Relaxed structures: Rh6CuAl5

Films of Rh6CuAl5 with (010) faces were cut to different thicknesses. Each has the bulk's composition, and bare surfaces. Indices refer to the conventional cell of the ordered crystal (Cmmm). On the cubic axes of the simpler crystal in which Al and Cu aren't told apart, (010) is of the type {110}. The in-plane lattice was held at the bulk's, and all atoms relaxed.

Rh6CuAl5 (Cmmm), relaxed in PBEsol:
{"group": "Cmmm", "cell": {"a": 4.188, "b": 12.567, "c": 5.929}, "sites": [["Al", "2c", 0, 0.5, 0.5], ["Al", "4i", 0, 0.1628, 0], ["Al", "4j", 0, 0.167, 0.5], ["Cu", "2b", 0, 0.5, 0], ["Rh", "4k", 0, 0, 0.2535], ["Rh", "8n", 0, 0.3318, 0.2499]]}

Rh6CuAl5 (Cmmm), relaxed in r2SCAN+D3(BJ)-ATM:
{"group": "Cmmm", "cell": {"a": 4.186, "b": 12.563, "c": 5.927}, "sites": [["Al", "2c", 0, 0.5, 0.5], ["Al", "4i", 0, 0.163, 0], ["Al", "4j", 0, 0.167, 0.5], ["Cu", "2b", 0, 0.5, 0], ["Rh", "4k", 0, 0, 0.2537], ["Rh", "8n", 0, 0.3317, 0.2501]]}

The (010) surface of Rh6CuAl5 (Cmmm), 6.3 Å film, relaxed in r2SCAN:
12
Lattice="5.9421 0 0 0 4.1971 0 0 0 17.227" pbc="T T F"
Al 2.971 2.099 6.466
Rh 1.508 0 6.565
Rh 4.434 0 6.565
Al 0 2.099 6.581
Cu 0 0 8.613
Al 2.971 0 8.613
Rh 1.512 2.099 8.613
Rh 4.43 2.099 8.613
Al 0 2.099 10.646
Rh 1.508 0 10.662
Rh 4.434 0 10.662
Al 2.971 2.099 10.761

The (010) surface of Rh6CuAl5 (Cmmm), 6.3 Å film, relaxed in PBEsol:
12
Lattice="5.9291 0 0 0 4.1876 0 0 0 17.227" pbc="T T F"
Al 2.965 2.094 6.451
Rh 1.505 0 6.578
Rh 4.424 0 6.578
Al 0 2.094 6.577
Cu 0 0 8.613
Al 2.965 0 8.613
Rh 1.508 2.094 8.613
Rh 4.421 2.094 8.613
Rh 1.505 0 10.649
Rh 4.424 0 10.649
Al 0 2.094 10.65
Al 2.965 2.094 10.776

The (010) surface of Rh6CuAl5 (Cmmm), 6.3 Å film, relaxed in r2SCAN+D3(BJ)-ATM:
12
Lattice="5.9269 0 0 0 4.1865 0 0 0 17.227" pbc="T T F"
Al 2.963 2.093 6.467
Rh 1.504 0 6.567
Rh 4.423 0 6.567
Al 0 2.093 6.581
Cu 0 0 8.613
Al 2.963 0 8.613
Rh 1.508 2.093 8.613
Rh 4.419 2.093 8.613
Al 0 2.093 10.646
Rh 1.504 0 10.66
Rh 4.423 0 10.66
Al 2.963 2.093 10.76

The (010) surface of Rh6CuAl5 (Cmmm), 12.6 Å film, relaxed in r2SCAN:
24
Lattice="5.9421 0 0 0 4.1971 0 0 0 23.5102" pbc="T T F"
Al 2.971 2.099 6.455
Rh 1.504 0 6.551
Rh 4.438 0 6.551
Al 0 2.099 6.571
Cu 0 0 8.593
Al 2.971 0 8.58
Rh 1.51 2.099 8.641
Rh 4.432 2.099 8.641
Rh 1.488 0 10.724
Rh 4.454 0 10.724
Al 0 2.099 10.664
Al 2.971 2.099 10.711
Al 0 0 12.846
Al 2.971 0 12.799
Rh 1.488 2.099 12.786
Rh 4.454 2.099 12.786
Rh 1.51 0 14.869
Rh 4.432 0 14.869
Cu 0 2.099 14.917
Al 2.971 2.099 14.931
Al 0 0 16.939
Rh 1.504 2.099 16.96
Rh 4.438 2.099 16.96
Al 2.971 0 17.055

The (010) surface of Rh6CuAl5 (Cmmm), 12.6 Å film, relaxed in PBEsol:
24
Lattice="5.9291 0 0 0 4.1876 0 0 0 23.5102" pbc="T T F"
Al 2.965 2.094 6.442
Rh 1.502 0 6.574
Rh 4.427 0 6.574
Al 0 2.094 6.564
Cu 0 0 8.606
Al 2.965 0 8.597
Rh 1.505 2.094 8.642
Rh 4.424 2.094 8.642
Rh 1.483 0 10.728
Rh 4.446 0 10.728
Al 0 2.094 10.658
Al 2.965 2.094 10.708
Al 2.965 0 12.802
Rh 1.483 2.094 12.782
Rh 4.446 2.094 12.782
Al 0 0 12.852
Rh 1.505 0 14.868
Rh 4.424 0 14.868
Cu 0 2.094 14.904
Al 2.965 2.094 14.913
Al 0 0 16.946
Rh 1.502 2.094 16.936
Rh 4.427 2.094 16.936
Al 2.965 0 17.068

The (010) surface of Rh6CuAl5 (Cmmm), 12.6 Å film, relaxed in r2SCAN+D3(BJ)-ATM:
24
Lattice="5.9269 0 0 0 4.1865 0 0 0 23.5102" pbc="T T F"
Al 2.963 2.093 6.463
Rh 1.5 0 6.561
Rh 4.427 0 6.561
Al 0 2.093 6.578
Cu 0 0 8.601
Al 2.963 0 8.588
Rh 1.505 2.093 8.648
Rh 4.422 2.093 8.648
Rh 1.484 0 10.726
Rh 4.443 0 10.726
Al 0 2.093 10.667
Al 2.963 2.093 10.713
Al 0 0 12.843
Al 2.963 0 12.797
Rh 1.484 2.093 12.784
Rh 4.443 2.093 12.784
Rh 1.505 0 14.862
Rh 4.422 0 14.862
Cu 0 2.093 14.909
Al 2.963 2.093 14.922
Al 0 0 16.933
Rh 1.5 2.093 16.95
Rh 4.427 2.093 16.95
Al 2.963 0 17.047

The (010) surface of Rh6CuAl5 (Cmmm), 18.8 Å film, relaxed in r2SCAN:
36
Lattice="5.9421 0 0 0 4.1971 0 0 0 29.7935" pbc="T T F"
Al 2.971 2.099 6.448
Rh 1.505 0 6.543
Rh 4.437 0 6.543
Al 0 2.099 6.56
Cu 0 0 8.586
Al 2.971 0 8.574
Rh 1.511 2.099 8.632
Rh 4.431 2.099 8.632
Rh 1.487 0 10.721
Rh 4.455 0 10.721
Al 0 2.099 10.65
Al 2.971 2.099 10.703
Al 0 0 12.84
Al 2.971 0 12.792
Rh 1.487 2.099 12.78
Rh 4.455 2.099 12.78
Rh 1.508 0 14.897
Rh 4.434 0 14.897
Cu 0 2.099 14.897
Al 2.971 2.099 14.897
Al 0 0 16.953
Al 2.971 0 17.001
Rh 1.487 2.099 17.014
Rh 4.455 2.099 17.014
Rh 1.487 0 19.072
Rh 4.455 0 19.072
Al 0 2.099 19.143
Al 2.971 2.099 19.091
Cu 0 0 21.208
Al 2.971 0 21.22
Rh 1.511 2.099 21.161
Rh 4.431 2.099 21.161
Al 0 2.099 23.233
Rh 1.505 0 23.251
Rh 4.437 0 23.251
Al 2.971 2.099 23.346

The (010) surface of Rh6CuAl5 (Cmmm), 18.8 Å film, relaxed in PBEsol:
36
Lattice="5.9291 0 0 0 4.1876 0 0 0 29.7935" pbc="T T F"
Al 2.965 2.094 6.442
Rh 1.502 0 6.573
Rh 4.427 0 6.573
Al 0 2.094 6.56
Cu 0 0 8.605
Al 2.965 0 8.597
Rh 1.506 2.094 8.641
Rh 4.423 2.094 8.641
Rh 1.482 0 10.731
Rh 4.447 0 10.731
Al 0 2.094 10.652
Al 2.965 2.094 10.708
Al 0 0 12.849
Al 2.965 0 12.798
Rh 1.482 2.094 12.785
Rh 4.447 2.094 12.785
Rh 1.504 0 14.897
Rh 4.426 0 14.897
Cu 0 2.094 14.897
Al 2.965 2.094 14.897
Al 0 0 16.945
Al 2.965 0 16.995
Rh 1.482 2.094 17.008
Rh 4.447 2.094 17.008
Rh 1.482 0 19.063
Rh 4.447 0 19.063
Al 0 2.094 19.141
Al 2.965 2.094 19.085
Cu 0 0 21.188
Al 2.965 0 21.197
Rh 1.506 2.094 21.153
Rh 4.423 2.094 21.153
Rh 1.502 0 23.22
Rh 4.427 0 23.22
Al 0 2.094 23.233
Al 2.965 2.094 23.352

The (010) surface of Rh6CuAl5 (Cmmm), 18.8 Å film, relaxed in r2SCAN+D3(BJ)-ATM:
36
Lattice="5.9269 0 0 0 4.1865 0 0 0 29.7935" pbc="T T F"
Al 2.963 2.093 6.464
Rh 1.501 0 6.561
Rh 4.426 0 6.561
Al 0 2.093 6.576
Cu 0 0 8.602
Al 2.963 0 8.591
Rh 1.506 2.093 8.647
Rh 4.421 2.093 8.647
Rh 1.483 0 10.731
Rh 4.444 0 10.731
Al 0 2.093 10.662
Al 2.963 2.093 10.713
Al 0 0 12.845
Al 2.963 0 12.798
Rh 1.483 2.093 12.785
Rh 4.444 2.093 12.785
Rh 1.504 0 14.897
Rh 4.423 0 14.897
Cu 0 2.093 14.897
Al 2.963 2.093 14.897
Al 0 0 16.948
Al 2.963 0 16.996
Rh 1.483 2.093 17.008
Rh 4.444 2.093 17.008
Rh 1.483 0 19.062
Rh 4.444 0 19.062
Al 0 2.093 19.132
Al 2.963 2.093 19.081
Rh 1.506 2.093 21.146
Rh 4.421 2.093 21.146
Cu 0 0 21.192
Al 2.963 0 21.203
Rh 1.501 0 23.232
Rh 4.426 0 23.232
Al 0 2.093 23.218
Al 2.963 2.093 23.329
